Relaxed crystal structures

CsScP2S7 (C2), relaxed in HSEsol:
{"group": "C2", "cell": {"a": 8.688, "b": 9.832, "c": 6.844, "beta": 98.29}, "sites": [["Cs", "2a", 0, 0, 0], ["Sc", "2b", 0, 0.6002, 0.5], ["P", "4c", 0.1949, 0.2478, 0.5822], ["S", "2b", 0, 0.1184, 0.5], ["S", "4c", 0.1323, 0.4113, 0.7273], ["S", "4c", 0.1672, 0.6289, 0.2261], ["S", "4c", 0.2012, 0.7747, 0.6583]]}

Cs4Sc4SbP7S28 (P1), relaxed in HSEsol:
{"group": "P1", "cell": {"a": 10.371, "b": 11.853, "c": 11.792, "alpha": 112.67, "beta": 104.39, "gamma": 106.62}, "sites": [["Cs", "1a", 0.4961, 0.4922, 0.9961], ["Cs", "1a", 0.9843, 0.4741, 0.484], ["Cs", "1a", 0.977, 0.9826, 0.9916], ["Cs", "1a", 0.4943, 0.9907, 0.4916], ["Sc", "1a", 0.5688, 0.1027, 0.0539], ["Sc", "1a", 0.0754, 0.098, 0.5572], ["Sc", "1a", 0.0662, 0.594, 0.0587], ["Sc", "1a", 0.5793, 0.5986, 0.557], ["Sb", "1a", 0.2588, 0.7561, 0.9399], ["P", "1a", 0.5288, 0.7395, 0.815], ["P", "1a", 0.7587, 0.7515, 0.4398], ["P", "1a", 0.0295, 0.7431, 0.3255], ["P", "1a", 0.7538, 0.2461, 0.9331], ["P", "1a", 0.0289, 0.2427, 0.8208], ["P", "1a", 0.2592, 0.2518, 0.4392], ["P", "1a", 0.5309, 0.2462, 0.3225], ["S", "1a", 0.3206, 0.6047, 0.7812], ["S", "1a", 0.2921, 0.9518, 0.9302], ["S", "1a", 0.6196, 0.8895, 1.0078], ["S", "1a", 0.6246, 0.1159, 0.2844], ["S", "1a", 0.5338, 0.1339, 0.8492], ["S", "1a", 0.5047, 0.2962, 0.1771], ["S", "1a", 0.8361, 0.2529, 0.1106], ["S", "1a", 0.8197, 0.6215, 0.3043], ["S", "1a", 0.801, 0.9249, 0.4337], ["S", "1a", 0.1453, 0.8972, 0.5145], ["S", "1a", 0.1268, 0.1159, 0.7881], ["S", "1a", 0.0387, 0.1409, 0.3568], ["S", "1a", 0.9978, 0.285, 0.6697], ["S", "1a", 0.3417, 0.2567, 0.6154], ["S", "1a", 0.8178, 0.1194, 0.797], ["S", "1a", 0.7937, 0.4205, 0.9307], ["S", "1a", 0.1408, 0.3951, 1.0104], ["S", "1a", 0.1231, 0.6129, 0.2908], ["S", "1a", 0.0074, 0.6287, 0.8549], ["S", "1a", 0.9943, 0.7839, 0.1736], ["S", "1a", 0.3414, 0.7482, 0.1357], ["S", "1a", 0.3191, 0.1247, 0.2987], ["S", "1a", 0.3031, 0.4284, 0.4395], ["S", "1a", 0.6435, 0.3949, 0.5143], ["S", "1a", 0.6447, 0.628, 0.7941], ["S", "1a", 0.5383, 0.641, 0.358], ["S", "1a", 0.5008, 0.7855, 0.6673], ["S", "1a", 0.8429, 0.7597, 0.6175]]}

Cs4Sc4NbP7S28 (P1), relaxed in HSEsol:
{"group": "P1", "cell": {"a": 10.264, "b": 11.953, "c": 11.872, "alpha": 112.99, "beta": 104.06, "gamma": 107.83}, "sites": [["Cs", "1a", 0.4961, 0.4922, 0.9961], ["Cs", "1a", 0.9824, 0.4696, 0.482], ["Cs", "1a", 0.9672, 0.9848, 1.0037], ["Cs", "1a", 0.5, 0.9977, 0.5], ["Sc", "1a", 0.5415, 0.0954, 0.0504], ["Sc", "1a", 0.0617, 0.0909, 0.5562], ["Sc", "1a", 0.0544, 0.5859, 0.0551], ["Sc", "1a", 0.5682, 0.5925, 0.5572], ["Nb", "1a", 0.2658, 0.7544, 0.9473], ["P", "1a", 0.4974, 0.7168, 0.8035], ["P", "1a", 0.743, 0.7413, 0.4358], ["P", "1a", 0.0144, 0.734, 0.3191], ["P", "1a", 0.7371, 0.2309, 0.9278], ["P", "1a", 0.0182, 0.2357, 0.8195], ["P", "1a", 0.2468, 0.2406, 0.4366], ["P", "1a", 0.5219, 0.2425, 0.3244], ["S", "1a", 0.2934, 0.5806, 0.7734], ["S", "1a", 0.2644, 0.9418, 0.9422], ["S", "1a", 0.5629, 0.8662, 0.9982], ["S", "1a", 0.6245, 0.1211, 0.2859], ["S", "1a", 0.5122, 0.1154, 0.8423], ["S", "1a", 0.4846, 0.2894, 0.1791], ["S", "1a", 0.8172, 0.2448, 0.1077], ["S", "1a", 0.8065, 0.6092, 0.3061], ["S", "1a", 0.7843, 0.9084, 0.4196], ["S", "1a", 0.1381, 0.8951, 0.5054], ["S", "1a", 0.1211, 0.1147, 0.7879], ["S", "1a", 0.0218, 0.1256, 0.3538], ["S", "1a", 0.9746, 0.2705, 0.6657], ["S", "1a", 0.3314, 0.2563, 0.6167], ["S", "1a", 0.8086, 0.105, 0.801], ["S", "1a", 0.7785, 0.4001, 0.9157], ["S", "1a", 0.1356, 0.3937, 1.0082], ["S", "1a", 0.1111, 0.6077, 0.2855], ["S", "1a", 0.018, 0.6132, 0.8498], ["S", "1a", 0.9677, 0.7655, 0.1629], ["S", "1a", 0.3278, 0.7623, 0.1452], ["S", "1a", 0.3107, 0.1123, 0.3032], ["S", "1a", 0.2895, 0.4113, 0.4272], ["S", "1a", 0.6387, 0.3945, 0.5163], ["S", "1a", 0.6421, 0.6346, 0.7995], ["S", "1a", 0.5191, 0.6258, 0.3552], ["S", "1a", 0.4729, 0.7666, 0.6603], ["S", "1a", 0.8326, 0.7631, 0.618]]}

Cs4PrSc3P8S28 (C2), relaxed in HSEsol:
{"group": "C2", "cell": {"a": 13.645, "b": 19.889, "c": 10.273, "beta": 122.46}, "sites": [["Cs", "2a", 0, 0, 0], ["Cs", "2a", 0, 0.4869, 0], ["Cs", "4c", 0.2452, 0.2427, 0.4982], ["Pr", "2b", 0, 0.0379, 0.5], ["Sc", "2b", 0, 0.5467, 0.5], ["Sc", "4c", 0.244, 0.7975, 0.9989], ["P", "4c", 0.0413, 0.8615, 0.6889], ["P", "4c", 0.0605, 0.3709, 0.6966], ["P", "4c", 0.1876, 0.6222, 0.8], ["P", "4c", 0.2062, 0.1225, 0.8153], ["S", "2b", 0, 0.3077, 0.5], ["S", "2b", 0, 0.7972, 0.5], ["S", "4c", 0.0155, 0.6337, 0.6945], ["S", "4c", 0.0232, 0.7997, 0.8293], ["S", "4c", 0.0352, 0.1357, 0.7214], ["S", "4c", 0.035, 0.3124, 0.8365], ["S", "4c", 0.0416, 0.4525, 0.3622], ["S", "4c", 0.0781, 0.9348, 0.3859], ["S", "4c", 0.1935, 0.7046, 0.1265], ["S", "4c", 0.2096, 0.2037, 0.1361], ["S", "4c", 0.2098, 0.8871, 0.7964], ["S", "4c", 0.2196, 0.5633, 0.6665], ["S", "4c", 0.2323, 0.3829, 0.7957], ["S", "4c", 0.2397, 0.5582, 0.9923], ["S", "4c", 0.2406, 0.066, 0.6816]]}

Cs4Sc3GaP8S28 (C2), relaxed in HSEsol:
{"group": "C2", "cell": {"a": 13.73, "b": 19.539, "c": 10.272, "beta": 123.45}, "sites": [["Cs", "2a", 0, 0, 0], ["Cs", "2a", 0, 0.4979, 0], ["Cs", "4c", 0.2485, 0.2453, 0.5001], ["Sc", "2b", 0, 0.046, 0.5], ["Sc", "4c", 0.2476, 0.7954, 0.9993], ["Ga", "2b", 0, 0.5447, 0.5], ["P", "4c", 0.0545, 0.8694, 0.6939], ["P", "4c", 0.063, 0.3729, 0.6976], ["P", "4c", 0.1875, 0.6186, 0.7991], ["P", "4c", 0.1967, 0.1188, 0.8082], ["S", "2b", 0, 0.3084, 0.5], ["S", "2b", 0, 0.8041, 0.5], ["S", "4c", 0.014, 0.6314, 0.6859], ["S", "4c", 0.0244, 0.1336, 0.7036], ["S", "4c", 0.0272, 0.8091, 0.8302], ["S", "4c", 0.0321, 0.3146, 0.8334], ["S", "4c", 0.0327, 0.4587, 0.3559], ["S", "4c", 0.0503, 0.9514, 0.3707], ["S", "4c", 0.1976, 0.7004, 0.1274], ["S", "4c", 0.2068, 0.2004, 0.1354], ["S", "4c", 0.2112, 0.5577, 0.6598], ["S", "4c", 0.2209, 0.0594, 0.6679], ["S", "4c", 0.2269, 0.8839, 0.8011], ["S", "4c", 0.2357, 0.3818, 0.7996], ["S", "4c", 0.2463, 0.5539, 0.9962]]}

K3SbS4 (I-43m), no spin, relaxed in HSEsol:
{"group": "I-43m", "cell": {"a": 7.684}, "sites": [["K", "6b", 0, 0.5, 0.5], ["Sb", "2a", 0, 0, 0], ["S", "8c", 0.1756, 0.1756, 0.1756]]}

K3AsS4 (I-43m), no spin, relaxed in HSEsol:
{"group": "I-43m", "cell": {"a": 7.598}, "sites": [["K", "6b", 0, 0.5, 0.5], ["As", "2a", 0, 0, 0], ["S", "8c", 0.165, 0.165, 0.165]]}

Cs4Sc4AsP7S28 (P1), relaxed in HSEsol:
{"group": "P1", "cell": {"a": 10.289, "b": 11.927, "c": 11.83, "alpha": 112.99, "beta": 103.88, "gamma": 107.5}, "sites": [["Cs", "1a", 0.4961, 0.4922, 0.9961], ["Cs", "1a", 0.9907, 0.4855, 0.4916], ["Cs", "1a", 0.9873, 0.9878, 0.993], ["Cs", "1a", 0.4948, 0.9922, 0.4931], ["Sc", "1a", 0.5506, 0.0927, 0.045], ["Sc", "1a", 0.0526, 0.0912, 0.5459], ["Sc", "1a", 0.0481, 0.5893, 0.0466], ["Sc", "1a", 0.5537, 0.5917, 0.546], ["As", "1a", 0.2365, 0.7417, 0.9271], ["P", "1a", 0.5128, 0.7362, 0.8105], ["P", "1a", 0.7372, 0.7409, 0.4275], ["P", "1a", 0.0115, 0.7373, 0.3135], ["P", "1a", 0.7354, 0.2385, 0.9246], ["P", "1a", 0.0116, 0.2371, 0.8116], ["P", "1a", 0.2373, 0.241, 0.4269], ["P", "1a", 0.5122, 0.2387, 0.3122], ["S", "1a", 0.3097, 0.603, 0.7943], ["S", "1a", 0.2757, 0.9175, 0.9073], ["S", "1a", 0.6245, 0.8948, 0.9989], ["S", "1a", 0.6136, 0.1156, 0.2774], ["S", "1a", 0.513, 0.1221, 0.8396], ["S", "1a", 0.466, 0.2733, 0.158], ["S", "1a", 0.8175, 0.2598, 0.1077], ["S", "1a", 0.8073, 0.6102, 0.3026], ["S", "1a", 0.7786, 0.9073, 0.4096], ["S", "1a", 0.1331, 0.8979, 0.4996], ["S", "1a", 0.1147, 0.1154, 0.7785], ["S", "1a", 0.0145, 0.1251, 0.3424], ["S", "1a", 0.9633, 0.2689, 0.6555], ["S", "1a", 0.3191, 0.261, 0.6095], ["S", "1a", 0.8065, 0.1092, 0.7992], ["S", "1a", 0.7753, 0.4052, 0.9078], ["S", "1a", 0.1313, 0.3974, 0.9978], ["S", "1a", 0.1128, 0.6141, 0.2795], ["S", "1a", 0.0007, 0.6197, 0.841], ["S", "1a", 0.9611, 0.7684, 0.1573], ["S", "1a", 0.3188, 0.7576, 0.1187], ["S", "1a", 0.3067, 0.1114, 0.2997], ["S", "1a", 0.2787, 0.4089, 0.4118], ["S", "1a", 0.632, 0.3973, 0.4997], ["S", "1a", 0.6223, 0.6199, 0.7806], ["S", "1a", 0.5144, 0.6254, 0.3429], ["S", "1a", 0.4653, 0.77, 0.656], ["S", "1a", 0.8192, 0.7622, 0.6105]]}

Cs4Sc4TaP7S28 (P1), relaxed in HSEsol:
{"group": "P1", "cell": {"a": 10.277, "b": 11.934, "c": 11.869, "alpha": 112.95, "beta": 104.05, "gamma": 107.73}, "sites": [["Cs", "1a", 0.4961, 0.4922, 0.9961], ["Cs", "1a", 0.9826, 0.4703, 0.4816], ["Cs", "1a", 0.9699, 0.9862, 1.0034], ["Cs", "1a", 0.4995, 0.9967, 0.4989], ["Sc", "1a", 0.5431, 0.0977, 0.0508], ["Sc", "1a", 0.064, 0.0928, 0.557], ["Sc", "1a", 0.0574, 0.5887, 0.056], ["Sc", "1a", 0.5715, 0.5941, 0.558], ["Ta", "1a", 0.2688, 0.7562, 0.9471], ["P", "1a", 0.5005, 0.719, 0.8039], ["P", "1a", 0.7458, 0.7434, 0.4368], ["P", "1a", 0.0164, 0.7357, 0.3197], ["P", "1a", 0.7392, 0.2336, 0.9284], ["P", "1a", 0.0198, 0.2374, 0.8199], ["P", "1a", 0.2495, 0.243, 0.4379], ["P", "1a", 0.5236, 0.2439, 0.325], ["S", "1a", 0.2956, 0.5835, 0.773], ["S", "1a", 0.267, 0.9442, 0.9422], ["S", "1a", 0.5636, 0.8673, 0.9986], ["S", "1a", 0.6253, 0.1215, 0.2854], ["S", "1a", 0.5147, 0.1189, 0.8432], ["S", "1a", 0.4875, 0.2924, 0.1806], ["S", "1a", 0.8185, 0.2456, 0.1077], ["S", "1a", 0.8081, 0.6113, 0.3058], ["S", "1a", 0.7871, 0.9115, 0.422], ["S", "1a", 0.1392, 0.896, 0.5063], ["S", "1a", 0.1218, 0.1154, 0.7881], ["S", "1a", 0.0249, 0.1289, 0.3552], ["S", "1a", 0.9779, 0.2733, 0.6666], ["S", "1a", 0.3336, 0.2572, 0.6172], ["S", "1a", 0.81, 0.1073, 0.8008], ["S", "1a", 0.7814, 0.4037, 0.9178], ["S", "1a", 0.1367, 0.3948, 1.0086], ["S", "1a", 0.1123, 0.6087, 0.2858], ["S", "1a", 0.0206, 0.6173, 0.8514], ["S", "1a", 0.9713, 0.7688, 0.1645], ["S", "1a", 0.3304, 0.7627, 0.1451], ["S", "1a", 0.3125, 0.1143, 0.3035], ["S", "1a", 0.293, 0.4147, 0.4298], ["S", "1a", 0.6403, 0.3949, 0.5171], ["S", "1a", 0.6442, 0.6359, 0.8004], ["S", "1a", 0.5223, 0.6289, 0.357], ["S", "1a", 0.4776, 0.7699, 0.6615], ["S", "1a", 0.8354, 0.7634, 0.6182]]}

Cs4LaSc3P8S28 (C2), relaxed in HSEsol:
{"group": "C2", "cell": {"a": 13.643, "b": 19.915, "c": 10.274, "beta": 122.4}, "sites": [["Cs", "2a", 0, 0, 0], ["Cs", "2a", 0, 0.4872, 0], ["Cs", "4c", 0.245, 0.2427, 0.4981], ["La", "2b", 0, 0.0372, 0.5], ["Sc", "2b", 0, 0.5469, 0.5], ["Sc", "4c", 0.2436, 0.798, 0.9987], ["P", "4c", 0.0395, 0.8609, 0.6881], ["P", "4c", 0.0607, 0.3713, 0.6967], ["P", "4c", 0.1873, 0.6228, 0.7993], ["P", "4c", 0.2066, 0.1231, 0.8161], ["S", "2b", 0, 0.3081, 0.5], ["S", "2b", 0, 0.7965, 0.5], ["S", "4c", 0.0152, 0.6338, 0.6939], ["S", "4c", 0.0229, 0.7987, 0.8291], ["S", "4c", 0.0354, 0.3128, 0.8368], ["S", "4c", 0.0357, 0.1363, 0.7224], ["S", "4c", 0.0413, 0.4528, 0.3618], ["S", "4c", 0.0814, 0.9331, 0.3878], ["S", "4c", 0.1934, 0.7051, 0.1262], ["S", "4c", 0.2072, 0.8881, 0.796], ["S", "4c", 0.2103, 0.2044, 0.1369], ["S", "4c", 0.2195, 0.5639, 0.6659], ["S", "4c", 0.2325, 0.3831, 0.7953], ["S", "4c", 0.2396, 0.5589, 0.9915], ["S", "4c", 0.242, 0.0666, 0.6833]]}

Cs4Sc3InP8S28 (C2), relaxed in HSEsol:
{"group": "C2", "cell": {"a": 13.691, "b": 19.696, "c": 10.275, "beta": 122.97}, "sites": [["Cs", "2a", 0, 0, 0], ["Cs", "2a", 0, 0.4876, 0], ["Cs", "4c", 0.2492, 0.2376, 0.4995], ["Sc", "2b", 0, 0.5399, 0.5], ["Sc", "4c", 0.249, 0.2895, 0.9992], ["In", "2b", 0, 0.0353, 0.5], ["P", "4c", 0.0565, 0.3639, 0.6949], ["P", "4c", 0.0578, 0.8624, 0.6969], ["P", "4c", 0.1931, 0.6136, 0.8047], ["P", "4c", 0.1946, 0.1139, 0.8063], ["S", "2b", 0, 0.2995, 0.5], ["S", "2b", 0, 0.799, 0.5], ["S", "4c", 0.0212, 0.6275, 0.6998], ["S", "4c", 0.0221, 0.1273, 0.7016], ["S", "4c", 0.0288, 0.3043, 0.8317], ["S", "4c", 0.0304, 0.802, 0.8321], ["S", "4c", 0.0448, 0.9444, 0.3584], ["S", "4c", 0.0471, 0.4456, 0.3675], ["S", "4c", 0.2012, 0.1946, 0.1302], ["S", "4c", 0.2016, 0.6957, 0.131], ["S", "4c", 0.2201, 0.5545, 0.6666], ["S", "4c", 0.2232, 0.0548, 0.6695], ["S", "4c", 0.2287, 0.3772, 0.7999], ["S", "4c", 0.2293, 0.8763, 0.7985], ["S", "4c", 0.2475, 0.5492, 0.9987]]}
